Relaxed point defects in TbCuW2O8 (P-1)

Each is one defect in a periodic cell, named by the atoms that it adds and removes. Nearby atoms may have rearranged, and its site needn't be the most stable one. Unless it was free, the lattice is the bulk crystal's, which may come from another functional.

One interstitial Tb atom (Cu8O64Tb9W16, charge +3), loosely relaxed in r2SCAN:
97
Lattice="7.0945 -7.2313 -0.0018 -0.5415 -1.0973 -11.703 10.1492 3.1111 -5.8593" pbc="T T T"
Cu 11.252 -0.424 -17.041
O 8.095 1.55 -16.403
O 12.032 -1.987 -16.105
W 13.385 -5.273 -15.858
O 14.067 -3.864 -14.972
O 10.045 0.274 -14.621
O 6.037 0.712 -14.629
Tb 6.506 -1.511 -14.478
O 9.21 -2.501 -14.316
Tb 13.625 -1.727 -14.29
W 9.837 -1.019 -13.451
O 11.183 -4.342 -13.173
O 4.631 -1.609 -13.186
O 11.611 -1.614 -13.216
Cu 7.899 -3.515 -13.134
O 8.586 -5.275 -13.011
O 15.413 -5.254 -13.038
O 8.021 -0.646 -12.899
O 13.523 -3.053 -12.188
Cu 11.836 -5.883 -12.098
O 6.481 -3.044 -12.002
W 4.646 -3.197 -11.758
W 11.752 -3.217 -11.849
O 3.146 0.154 -11.753
O 10.102 0.173 -11.769
W 8.304 -6.326 -11.557
O 2.803 -2.417 -11.557
O 9.81 -2.401 -11.64
W 8.102 0.965 -11.586
Cu 15.133 -3.558 -11.252
O 6.535 -6.287 -11.223
O 6.351 0.844 -11.175
O 11.905 -1.541 -10.52
O 11.523 -4.18 -10.37
Tb 8.013 -3.128 -10.4
O 4.881 -1.591 -10.441
O 4.538 -4.229 -10.325
O 8.759 2.076 -10.277
O 8.876 -5.153 -10.221
O 8.248 -0.708 -10.222
O 1.289 -0.611 -10.152
W 10.186 -1.04 -10.027
W 3.086 -1.202 -9.89
Tb 6.352 -7.668 -9.021
O 9.781 -2.462 -8.974
Tb 6.204 -0.312 -8.982
O 3.719 0.238 -9.019
O 10.711 0.331 -9.046
O 13.868 -2.706 -8.803
O 2.857 -2.479 -8.707
O 6.8 -2.717 -8.611
Tb 10.362 2.517 -8.464
O 6.016 -5.46 -8.399
O 12.95 -5.396 -8.441
Tb 10.551 -4.813 -8.407
W 13.679 -3.961 -7.593
O 8.429 -4.616 -7.357
O 15.434 -4.619 -7.412
W 6.616 -4.077 -7.417
O 7.858 -0.093 -7.305
O 7.927 -7.339 -7.249
O 12.141 -0.977 -7.194
O 5.124 -1.023 -7.141
O 11.852 -3.594 -7.028
O 4.798 -3.674 -6.95
O 10.26 1.191 -6.372
O 10.333 -6.068 -6.302
Cu 1.57 -1.671 -6.297
Cu 8.5 -1.65 -6.157
O 13.933 -2.791 -5.969
W 8.5 1.039 -6.006
W 8.572 -6.212 -5.938
O 6.878 -2.818 -5.851
O 6.558 1.837 -5.768
O 6.591 -5.413 -5.715
W 4.899 -2.042 -5.697
W 11.947 -1.99 -5.743
Cu 4.927 0.71 -5.507
O 10.19 -2.177 -5.361
O 3.14 -2.185 -5.317
O 8.652 -4.588 -4.636
O 1.279 0.021 -4.479
O 8.303 0.015 -4.542
O 12.154 -3.579 -4.366
O 5.502 -0.878 -4.4
O 5.074 -3.613 -4.288
W 6.846 -4.205 -4.052
Tb 10.213 -3.599 -3.334
Tb 3.107 -3.482 -3.178
O 7.432 -2.733 -3.169
O 10.72 -5.866 -2.938
O 6.671 -5.482 -2.853
O 2.739 -1.311 -2.583
W 3.428 0.106 -1.727
O 4.688 -3.222 -1.401
O 8.693 -6.749 -1.145
Cu 5.449 -4.82 -0.442

One interstitial Tb atom (Cu8O64Tb9W16, charge +2, atomic moments summing to 0.9 μB), loosely relaxed in r2SCAN:
97
Lattice="7.0945 -7.2313 -0.0018 -0.5415 -1.0973 -11.703 10.1492 3.1111 -5.8593" pbc="T T T"
Cu 11.254 -0.438 -17.04
O 8.086 1.535 -16.39
O 12.033 -2.003 -16.111
W 13.379 -5.278 -15.853
O 14.057 -3.864 -14.971
O 10.046 0.283 -14.625
O 6.037 0.708 -14.621
Tb 6.49 -1.519 -14.45
O 9.216 -2.489 -14.327
Tb 13.635 -1.716 -14.304
W 9.841 -1.017 -13.458
O 11.229 -4.325 -13.181
O 4.601 -1.623 -13.199
O 11.622 -1.596 -13.225
Cu 7.891 -3.561 -13.147
O 8.663 -5.259 -13.033
O 15.411 -5.251 -13.039
O 8.025 -0.643 -12.901
O 13.541 -3.026 -12.19
Cu 11.807 -5.887 -12.079
O 6.474 -3.02 -12.052
W 11.771 -3.197 -11.853
W 4.648 -3.185 -11.772
O 3.124 0.144 -11.753
O 10.103 0.181 -11.774
O 9.827 -2.392 -11.651
W 8.104 0.97 -11.585
W 8.262 -6.298 -11.528
O 2.791 -2.419 -11.55
Cu 15.135 -3.559 -11.247
O 6.351 0.853 -11.187
O 6.493 -6.358 -11.146
O 4.893 -1.596 -10.464
O 11.911 -1.526 -10.52
O 11.559 -4.168 -10.376
Tb 8.023 -3.162 -10.441
O 4.552 -4.219 -10.33
O 8.758 2.082 -10.275
O 8.25 -0.7 -10.231
O 8.91 -5.096 -10.146
O 1.317 -0.547 -10.077
W 10.179 -1.044 -10.03
W 3.078 -1.201 -9.904
Tb 6.35 -7.662 -9.027
O 9.782 -2.456 -8.976
Tb 6.189 -0.324 -9
O 3.8 0.226 -9.039
O 10.701 0.33 -9.045
O 13.87 -2.703 -8.797
O 2.864 -2.489 -8.727
O 6.814 -2.729 -8.627
O 12.973 -5.4 -8.453
Tb 10.533 -4.85 -8.452
Tb 10.367 2.513 -8.455
O 6.002 -5.462 -8.381
W 13.676 -3.964 -7.592
O 15.434 -4.622 -7.4
W 6.625 -4.073 -7.422
O 8.428 -4.618 -7.335
O 7.855 -0.097 -7.304
O 7.914 -7.338 -7.233
O 12.128 -0.991 -7.195
O 5.141 -1.023 -7.134
O 4.803 -3.664 -6.953
O 11.847 -3.608 -7.037
O 10.256 1.184 -6.357
O 10.33 -6.08 -6.309
Cu 1.57 -1.669 -6.3
Cu 8.501 -1.65 -6.159
O 13.93 -2.798 -5.964
W 8.49 1.032 -6.001
W 8.571 -6.211 -5.93
O 6.88 -2.819 -5.853
O 6.551 1.833 -5.765
O 6.588 -5.412 -5.711
W 4.899 -2.042 -5.694
W 11.938 -2.01 -5.746
Cu 4.922 0.71 -5.503
O 10.183 -2.186 -5.361
O 3.138 -2.177 -5.319
O 8.651 -4.591 -4.628
O 1.276 0.022 -4.47
O 8.278 0.009 -4.537
O 12.148 -3.594 -4.366
O 5.505 -0.881 -4.398
O 5.068 -3.612 -4.29
W 6.842 -4.208 -4.054
Tb 10.212 -3.625 -3.296
Tb 3.102 -3.471 -3.167
O 7.421 -2.728 -3.179
O 10.758 -5.877 -2.968
O 6.656 -5.481 -2.854
O 2.718 -1.316 -2.569
W 3.392 0.13 -1.73
O 4.673 -3.232 -1.4
O 8.675 -6.712 -1.195
Cu 5.455 -4.806 -0.43

One interstitial Cu atom (Cu9O64Tb8W16, charge +1), loosely relaxed in r2SCAN:
97
Lattice="7.0945 -7.2313 -0.0018 -0.5415 -1.0973 -11.703 10.1492 3.1111 -5.8593" pbc="T T T"
Cu 11.313 -0.479 -17.17
O 8.041 1.505 -16.409
O 12.045 -2.036 -16.15
W 13.3 -5.357 -15.845
O 14.01 -3.935 -14.98
O 10.042 0.327 -14.676
O 6.026 0.597 -14.646
Tb 13.654 -1.755 -14.359
Tb 6.631 -1.719 -14.396
O 9.164 -2.392 -14.31
W 9.883 -0.943 -13.477
O 4.582 -1.611 -13.294
O 11.628 -1.593 -13.276
O 11.132 -4.287 -13.161
O 15.417 -5.207 -13.052
O 8.453 -5.132 -12.943
O 8.03 -0.601 -12.906
O 6.423 -3.07 -12.341
O 13.545 -3.034 -12.225
Cu 11.802 -5.854 -12.109
Cu 8.222 -3.23 -12.081
O 10.192 -7.048 -11.816
W 4.686 -3.204 -11.845
W 11.786 -3.185 -11.837
O 10.094 0.2 -11.825
O 9.846 -2.386 -11.658
W 8.233 -6.292 -11.593
O 2.78 -2.405 -11.625
W 8.107 0.989 -11.613
Cu 15.164 -3.561 -11.306
O 6.471 -6.343 -11.199
O 6.347 0.866 -11.223
O 4.863 -1.597 -10.568
O 11.851 -1.574 -10.55
O 4.587 -4.219 -10.385
O 11.564 -4.207 -10.389
O 8.764 2.095 -10.288
O 8.921 -5.242 -10.207
O 1.275 -0.625 -10.171
O 8.256 -0.596 -10.202
W 3.046 -1.237 -9.974
W 10.028 -1.195 -10
Cu 7.938 -3.717 -9.775
Tb 6.318 -7.687 -9.077
Tb 6.197 -0.396 -9.077
O 3.752 0.179 -9.096
O 10.698 0.213 -9.104
O 9.786 -2.534 -8.861
O 13.828 -2.736 -8.795
O 2.875 -2.521 -8.789
O 6.792 -2.721 -8.721
O 12.952 -5.449 -8.455
Tb 10.554 -4.882 -8.458
Tb 10.361 2.421 -8.505
O 5.961 -5.505 -8.401
W 13.667 -4.01 -7.597
W 6.649 -4.095 -7.505
O 8.449 -4.675 -7.352
O 15.421 -4.649 -7.419
O 7.936 -7.367 -7.284
O 7.83 -0.105 -7.315
O 5.153 -1.054 -7.178
O 12.101 -1.04 -7.208
O 4.823 -3.682 -7.009
O 11.828 -3.66 -7.027
O 10.24 1.143 -6.384
O 10.355 -6.142 -6.343
Cu 1.547 -1.701 -6.258
Cu 8.506 -1.671 -6.23
W 8.59 -6.257 -5.966
O 13.897 -2.843 -5.969
W 8.478 1.006 -5.994
O 6.906 -2.86 -5.93
O 6.609 -5.449 -5.756
W 11.922 -2.057 -5.755
O 6.517 1.791 -5.77
W 4.933 -2.078 -5.73
Cu 4.92 0.605 -5.493
O 10.161 -2.196 -5.352
O 3.171 -2.204 -5.344
O 8.678 -4.657 -4.67
O 8.281 -0.034 -4.554
O 1.268 -0.044 -4.517
O 5.583 -0.955 -4.421
O 5.09 -3.643 -4.302
O 12.081 -3.628 -4.325
W 6.854 -4.272 -4.104
Tb 10.044 -3.482 -3.253
Tb 3.031 -3.499 -3.226
O 7.559 -2.846 -3.245
O 10.631 -5.81 -2.935
O 6.672 -5.554 -2.913
O 2.652 -1.299 -2.601
W 3.386 0.125 -1.756
O 4.583 -3.243 -1.436
O 8.637 -6.717 -1.172
Cu 5.381 -4.793 -0.435

O in place of one Tb atom (Cu8O65Tb7W16, charge -3), loosely relaxed in r2SCAN:
96
Lattice="7.0945 -7.2313 -0.0018 -0.5415 -1.0973 -11.703 10.1492 3.1111 -5.8593" pbc="T T T"
O 15.228 -5.65 -16.689
Cu 11.051 -0.156 -16.674
O 12.004 -1.944 -16.148
W 13.635 -5.279 -15.734
O 13.6 -3.727 -14.865
O 10.265 -0.05 -14.882
O 5.936 0.59 -14.746
O 8.249 1.746 -14.535
Tb 6.646 -1.67 -14.384
O 9.155 -2.495 -14.231
W 9.904 -1.028 -13.491
O 4.635 -1.587 -13.26
O 11.673 -1.622 -13.199
O 15.148 -5.127 -13.136
O 11.209 -4.283 -13.104
O 8.601 -5.203 -13.012
O 8.041 -0.508 -12.995
O 6.545 -2.989 -12.196
Cu 11.831 -5.87 -12.086
O 13.581 -3.023 -12.073
O 10.08 0.242 -11.909
W 11.816 -3.158 -11.785
W 4.777 -3.131 -11.822
O 3.158 0.191 -11.827
W 8.211 -6.212 -11.554
O 2.811 -2.374 -11.602
O 9.819 -2.363 -11.602
W 8.106 0.967 -11.649
O 6.468 -6.141 -11.469
Cu 8.224 -3.556 -11.424
Cu 15.286 -3.586 -11.397
O 6.366 0.857 -11.167
O 4.888 -1.56 -10.538
O 11.862 -1.544 -10.507
O 4.56 -4.184 -10.399
O 8.852 2.122 -10.412
O 11.539 -4.174 -10.341
O 8.845 -5.082 -10.23
O 8.261 -0.558 -10.229
O 1.319 -0.529 -10.223
W 3.011 -1.181 -9.992
W 10.025 -1.194 -9.98
O 3.757 0.237 -9.122
O 10.705 0.254 -9.133
Tb 6.202 -0.43 -9.039
O 2.865 -2.447 -8.76
O 9.83 -2.45 -8.773
O 6.835 -2.715 -8.695
O 13.834 -2.744 -8.723
O 12.948 -5.482 -8.467
Tb 10.475 -4.844 -8.462
Tb 3.547 -4.746 -8.492
Tb 10.401 2.447 -8.48
O 5.888 -5.352 -8.44
O 15.415 -4.725 -7.561
W 13.636 -4.066 -7.563
W 6.662 -4.053 -7.547
O 8.449 -4.658 -7.363
O 7.83 -0.161 -7.319
O 8.036 -7.388 -7.139
O 12.172 -1.092 -7.132
O 5.129 -1.018 -7.141
O 11.824 -3.677 -7.046
O 4.831 -3.632 -6.942
O 10.252 1.115 -6.45
O 10.38 -6.049 -6.312
Cu 1.589 -1.766 -6.249
Cu 8.546 -1.688 -6.193
W 8.482 1.013 -6.027
W 8.606 -6.21 -5.93
O 13.95 -2.866 -5.928
O 6.895 -2.829 -5.865
O 6.566 1.816 -5.793
O 6.644 -5.411 -5.741
W 4.944 -2.048 -5.692
W 11.981 -2.087 -5.645
Cu 4.922 0.718 -5.376
O 3.181 -2.184 -5.282
O 10.197 -2.176 -5.302
O 8.683 -4.544 -4.616
O 8.314 0.008 -4.541
O 12.16 -3.642 -4.373
O 5.592 -0.907 -4.391
O 1.334 0.061 -4.428
O 5.071 -3.638 -4.272
W 6.866 -4.21 -4.062
Tb 10.194 -3.544 -3.234
Tb 3.045 -3.521 -3.133
O 7.44 -2.793 -3.134
O 10.687 -5.864 -2.962
O 6.667 -5.545 -2.926
O 2.709 -1.328 -2.567
W 3.397 0.126 -1.723
O 4.667 -3.146 -1.445
O 8.672 -6.719 -1.181
Cu 5.297 -4.76 -0.458

O in place of one Tb atom (Cu8O65Tb7W16, charge -5), loosely relaxed in r2SCAN:
96
Lattice="7.0945 -7.2313 -0.0018 -0.5415 -1.0973 -11.703 10.1492 3.1111 -5.8593" pbc="T T T"
Cu 11.099 -0.145 -16.585
O 7.948 1.442 -16.334
O 11.926 -2.046 -16.082
W 13.341 -5.328 -15.744
O 10.142 0.01 -14.861
O 13.712 -3.873 -14.817
O 5.983 0.573 -14.594
Tb 13.625 -1.644 -14.401
Tb 6.577 -1.751 -14.319
O 9.156 -2.523 -14.242
W 9.84 -1.034 -13.491
O 4.533 -1.804 -13.382
O 11.618 -1.604 -13.228
O 11.123 -4.33 -13.091
O 15.371 -5.195 -12.957
O 8.403 -5.256 -12.901
O 8.025 -0.593 -12.94
Cu 15.362 -3.39 -12.449
O 6.458 -3.014 -12.365
O 13.519 -2.98 -12.226
Cu 11.81 -5.831 -12.013
W 4.717 -3.218 -11.898
O 3.345 -0.006 -11.889
W 11.799 -3.181 -11.804
O 10.088 0.173 -11.849
O 2.758 -2.471 -11.621
O 9.841 -2.399 -11.607
W 8.171 0.972 -11.559
O 6.334 -6.786 -11.414
W 7.94 -5.931 -11.27
Cu 8.137 -3.174 -11.276
O 6.387 0.833 -11.156
O 4.923 -1.68 -10.598
O 4.437 -4.263 -10.454
O 11.871 -1.552 -10.519
O 7.124 -4.572 -10.443
O 11.748 -4.13 -10.297
O 9.427 -5.371 -10.24
O 8.26 -0.715 -10.186
O 1.38 -0.466 -10.228
O 8.815 1.952 -10.197
W 3.031 -1.199 -10.082
W 10.037 -1.271 -9.942
Tb 6.191 -0.446 -9.082
O 3.904 0.097 -9.123
O 10.677 0.172 -9.06
O 2.84 -2.49 -8.852
O 13.827 -2.731 -8.66
O 9.895 -2.548 -8.749
O 6.805 -2.652 -8.635
Tb 10.566 -4.952 -8.504
O 12.998 -5.485 -8.417
Tb 10.396 2.374 -8.443
O 5.786 -5.399 -8.346
W 6.689 -4.057 -7.579
W 13.641 -4.05 -7.509
O 8.443 -4.712 -7.439
O 15.422 -4.66 -7.361
O 7.814 -0.117 -7.258
O 8.03 -7.412 -7.182
O 12.09 -1.065 -7.094
O 5.15 -1.015 -7.128
O 11.817 -3.679 -6.998
O 4.813 -3.628 -6.974
O 10.376 -6.109 -6.332
Cu 1.541 -1.786 -6.252
O 10.203 1.119 -6.308
Cu 8.476 -1.672 -6.167
W 8.604 -6.261 -5.938
O 6.889 -2.889 -5.91
O 13.878 -2.876 -5.863
W 8.438 1.01 -5.913
O 6.664 -5.451 -5.779
O 6.471 1.776 -5.757
W 4.917 -2.088 -5.723
W 11.894 -2.109 -5.662
Cu 4.882 0.617 -5.38
O 3.158 -2.201 -5.317
O 10.122 -2.209 -5.313
O 8.674 -4.619 -4.651
O 8.26 -0.077 -4.491
O 1.286 -0.017 -4.462
O 5.609 -0.977 -4.411
O 5.058 -3.67 -4.29
O 12.017 -3.706 -4.319
W 6.831 -4.288 -4.111
O 7.494 -2.874 -3.208
Tb 10.005 -3.61 -3.087
Tb 3.016 -3.512 -3.122
O 10.669 -5.855 -2.989
O 6.647 -5.604 -2.963
O 2.671 -1.392 -2.604
W 3.309 0.145 -1.731
O 4.609 -3.345 -1.454
O 1.577 0.437 -1.25
Cu 5.463 -4.809 -0.522

O in place of one Tb atom (Cu8O65Tb7W16, charge -4, atomic moments summing to 1 μB), loosely relaxed in r2SCAN:
96
Lattice="7.0945 -7.2313 -0.0018 -0.5415 -1.0973 -11.703 10.1492 3.1111 -5.8593" pbc="T T T"
Cu 11.085 -0.15 -16.588
O 7.954 1.466 -16.347
O 11.942 -2.021 -16.077
W 13.354 -5.318 -15.743
O 13.724 -3.855 -14.821
O 10.156 -0.007 -14.839
O 5.998 0.592 -14.586
Tb 6.649 -1.744 -14.303
Tb 13.611 -1.65 -14.342
O 9.126 -2.522 -14.218
W 9.822 -1.034 -13.465
O 4.643 -1.705 -13.261
O 11.595 -1.621 -13.191
O 8.467 -5.41 -13.079
O 11.112 -4.335 -13.081
O 8.035 -0.533 -12.955
O 15.391 -5.144 -12.919
Cu 15.343 -3.335 -12.393
O 13.491 -3.004 -12.182
O 6.598 -2.84 -12.199
Cu 11.834 -5.884 -12.077
O 3.202 0.092 -11.865
O 6.334 -6.989 -11.829
W 4.839 -3.179 -11.795
W 11.759 -3.189 -11.786
O 10.086 0.161 -11.811
W 7.988 -6.288 -11.563
O 2.843 -2.453 -11.59
O 9.773 -2.435 -11.552
W 8.172 1.002 -11.543
O 6.384 0.855 -11.158
Cu 8.2 -3.589 -11.135
O 6.887 -4.923 -10.926
O 4.909 -1.604 -10.535
O 11.847 -1.553 -10.5
O 4.459 -4.189 -10.361
O 9.147 -5.162 -10.349
O 11.664 -4.15 -10.291
O 8.251 -0.69 -10.165
O 1.326 -0.524 -10.22
O 8.813 1.971 -10.175
W 3.018 -1.206 -10.041
W 10.027 -1.213 -9.923
Tb 6.2 -0.421 -9.067
O 3.816 0.178 -9.144
O 10.691 0.22 -9.043
O 2.838 -2.463 -8.79
O 6.845 -2.744 -8.745
O 13.814 -2.731 -8.665
O 9.852 -2.501 -8.743
Tb 10.462 -4.91 -8.546
O 12.956 -5.485 -8.431
O 5.834 -5.402 -8.36
Tb 10.351 2.435 -8.409
W 6.683 -4.051 -7.567
W 13.596 -4.058 -7.522
O 8.439 -4.706 -7.414
O 15.375 -4.684 -7.382
O 7.802 -0.122 -7.256
O 8.04 -7.417 -7.153
O 5.139 -1.028 -7.146
O 12.141 -1.032 -7.094
O 11.783 -3.662 -7.02
O 4.821 -3.633 -6.968
O 10.376 -6.089 -6.328
O 10.191 1.139 -6.309
Cu 1.544 -1.791 -6.228
Cu 8.491 -1.662 -6.166
W 8.609 -6.26 -5.914
O 6.891 -2.858 -5.911
O 13.868 -2.865 -5.871
W 8.422 1.021 -5.924
O 6.678 -5.44 -5.764
O 6.454 1.785 -5.751
W 4.927 -2.069 -5.71
W 11.919 -2.08 -5.669
O 3.169 -2.215 -5.307
O 10.144 -2.174 -5.317
Cu 4.852 0.618 -5.324
O 8.682 -4.593 -4.646
O 8.26 -0.056 -4.492
O 5.599 -0.966 -4.38
O 1.31 -0.001 -4.424
O 5.069 -3.663 -4.29
O 12.034 -3.683 -4.332
W 6.847 -4.274 -4.099
Tb 10.059 -3.587 -3.154
O 7.472 -2.86 -3.171
Tb 3.056 -3.538 -3.131
O 10.74 -5.896 -3.024
O 6.648 -5.604 -2.977
O 2.788 -1.39 -2.61
W 3.434 0.106 -1.766
O 4.735 -3.229 -1.4
O 1.667 0.363 -1.212
Cu 5.38 -4.785 -0.38

O in place of one Cu atom (Cu7O65Tb8W16, charge -1), loosely relaxed in r2SCAN:
96
Lattice="7.0945 -7.2313 -0.0018 -0.5415 -1.0973 -11.703 10.1492 3.1111 -5.8593" pbc="T T T"
Cu 11.353 -0.455 -17.17
O 8.021 1.484 -16.361
O 12.056 -2.015 -16.131
W 13.285 -5.349 -15.816
O 13.985 -3.919 -14.961
O 10.024 0.358 -14.623
O 6.009 0.599 -14.626
Tb 13.685 -1.706 -14.371
O 9.168 -2.358 -14.331
Tb 6.667 -1.755 -14.312
W 9.869 -0.947 -13.443
O 4.577 -1.574 -13.285
O 11.647 -1.537 -13.292
O 15.409 -5.169 -13.053
O 11.114 -4.248 -13.144
O 8.403 -5.2 -13.04
O 8.02 -0.569 -12.887
O 6.464 -3.039 -12.336
O 13.529 -2.986 -12.249
Cu 11.764 -5.814 -12.053
W 4.772 -3.153 -11.855
O 10.146 -7.005 -11.831
W 11.766 -3.122 -11.829
O 10.079 0.262 -11.82
O 9.872 -2.304 -11.659
W 8.164 -6.196 -11.614
O 2.773 -2.347 -11.615
W 8.114 1.02 -11.61
Cu 15.17 -3.537 -11.377
O 6.385 -6.56 -11.288
O 6.348 0.896 -11.22
O 4.865 -1.543 -10.584
O 11.895 -1.531 -10.541
O 7.863 -4.636 -10.444
O 4.608 -4.176 -10.388
O 11.641 -4.152 -10.375
O 9.2 -5.205 -10.272
O 8.756 2.142 -10.285
O 8.264 -0.547 -10.172
O 1.277 -0.523 -10.147
W 3.032 -1.178 -9.994
W 10.014 -1.216 -10.022
Tb 6.316 -7.64 -9.103
Tb 6.206 -0.396 -9.092
O 3.777 0.24 -9.131
O 10.718 0.225 -9.142
O 13.858 -2.708 -8.757
O 2.881 -2.46 -8.801
O 9.867 -2.492 -8.821
O 6.793 -2.678 -8.706
Tb 10.383 2.41 -8.518
O 5.933 -5.456 -8.428
O 12.986 -5.42 -8.435
Tb 10.584 -4.798 -8.445
W 6.684 -4.028 -7.596
W 13.704 -3.99 -7.568
O 8.452 -4.657 -7.442
O 15.451 -4.636 -7.389
O 7.941 -7.337 -7.303
O 7.827 -0.085 -7.293
O 5.155 -1.006 -7.174
O 12.122 -1.015 -7.188
O 4.844 -3.647 -7.011
O 11.855 -3.632 -7.004
O 10.363 -6.1 -6.362
O 10.243 1.131 -6.347
Cu 1.53 -1.683 -6.246
Cu 8.513 -1.663 -6.241
W 8.591 -6.222 -5.99
O 6.919 -2.859 -5.951
W 8.48 1.009 -5.959
O 13.909 -2.823 -5.939
O 6.63 -5.438 -5.781
O 6.512 1.811 -5.756
W 4.944 -2.06 -5.747
W 11.934 -2.036 -5.736
Cu 4.911 0.617 -5.464
O 3.182 -2.168 -5.36
O 10.17 -2.159 -5.356
O 8.698 -4.624 -4.713
O 1.277 -0.028 -4.55
O 8.265 -0.041 -4.531
O 5.605 -0.956 -4.421
O 5.092 -3.631 -4.31
O 12.067 -3.613 -4.308
W 6.856 -4.258 -4.143
O 7.573 -2.84 -3.276
Tb 3.026 -3.466 -3.215
Tb 10.021 -3.451 -3.204
O 6.69 -5.561 -2.975
O 10.634 -5.792 -2.945
O 2.652 -1.284 -2.606
W 3.362 0.157 -1.75
O 4.603 -3.189 -1.442
O 8.623 -6.712 -1.204
Cu 5.385 -4.719 -0.439

O in place of one Cu atom (Cu7O65Tb8W16, charge -3), loosely relaxed in r2SCAN:
96
Lattice="7.0945 -7.2313 -0.0018 -0.5415 -1.0973 -11.703 10.1492 3.1111 -5.8593" pbc="T T T"
Cu 11.362 -0.519 -17.184
O 8.054 1.525 -16.396
O 12.018 -2.073 -16.145
W 13.314 -5.33 -15.824
O 13.996 -3.897 -14.975
O 10.022 0.33 -14.633
O 6.044 0.623 -14.624
O 9.253 -2.384 -14.396
Tb 6.561 -1.738 -14.329
W 9.888 -0.989 -13.476
O 4.502 -1.687 -13.385
O 11.692 -1.537 -13.3
O 11.239 -4.241 -13.214
O 15.44 -5.203 -13.095
O 8.602 -4.948 -12.879
O 8.036 -0.624 -12.906
O 6.332 -3.219 -12.653
O 13.591 -2.99 -12.23
Cu 11.765 -5.833 -12.091
W 4.685 -3.161 -11.985
W 11.824 -3.131 -11.862
O 3.272 0.045 -11.809
O 10.094 0.232 -11.836
O 2.735 -2.4 -11.657
O 9.91 -2.338 -11.705
W 8.145 0.993 -11.648
Cu 15.186 -3.561 -11.324
O 6.381 0.873 -11.258
W 7.896 -5.021 -11.235
O 6.472 -6.211 -11.055
O 4.96 -1.674 -10.659
O 7.505 -3.472 -10.602
O 11.908 -1.562 -10.552
O 4.514 -4.236 -10.513
O 11.61 -4.204 -10.433
O 8.784 2.113 -10.316
O 8.281 -0.572 -10.193
W 10.017 -1.269 -10.051
W 3.029 -1.193 -10.063
O 9.104 -5.489 -10.02
O 1.295 -0.801 -10.012
Tb 6.181 -0.473 -9.158
O 3.895 0.148 -9.151
O 10.706 0.169 -9.151
Tb 6.392 -7.614 -9.145
O 9.88 -2.556 -8.866
O 3.042 -2.534 -8.876
O 13.845 -2.762 -8.784
Tb 3.572 -4.761 -8.574
O 13.012 -5.468 -8.463
O 5.987 -5.393 -8.457
Tb 10.593 -4.91 -8.509
O 6.816 -2.6 -8.488
Tb 10.432 2.359 -8.511
W 13.698 -4.031 -7.587
W 6.707 -4.029 -7.497
O 15.454 -4.667 -7.402
O 8.481 -4.633 -7.374
O 7.925 -7.311 -7.286
O 7.835 -0.106 -7.28
O 12.042 -1.092 -7.211
O 5.161 -1.023 -7.153
O 4.844 -3.676 -6.951
O 11.853 -3.699 -7.016
O 10.374 -6.138 -6.364
Cu 1.513 -1.676 -6.262
O 10.251 1.1 -6.345
Cu 8.498 -1.653 -6.195
W 8.609 -6.22 -5.965
O 13.9 -2.857 -5.953
W 8.486 1 -5.964
O 6.91 -2.859 -5.858
O 6.623 -5.435 -5.763
W 4.923 -2.07 -5.734
W 11.898 -2.099 -5.747
O 6.531 1.79 -5.749
Cu 4.918 0.626 -5.457
O 3.157 -2.164 -5.365
O 10.14 -2.236 -5.359
O 8.691 -4.664 -4.684
O 1.275 -0.051 -4.55
O 8.267 -0.019 -4.511
O 5.598 -0.951 -4.43
O 12.079 -3.656 -4.321
O 5.079 -3.621 -4.262
W 6.842 -4.254 -4.109
O 7.622 -2.859 -3.281
Tb 2.989 -3.434 -3.181
Tb 10.024 -3.516 -3.146
O 6.668 -5.571 -2.961
O 10.629 -5.758 -2.92
O 2.636 -1.313 -2.597
W 3.215 0.24 -1.672
O 4.463 -3.311 -1.443
O 8.564 -6.722 -1.282
Cu 5.363 -4.768 -0.337
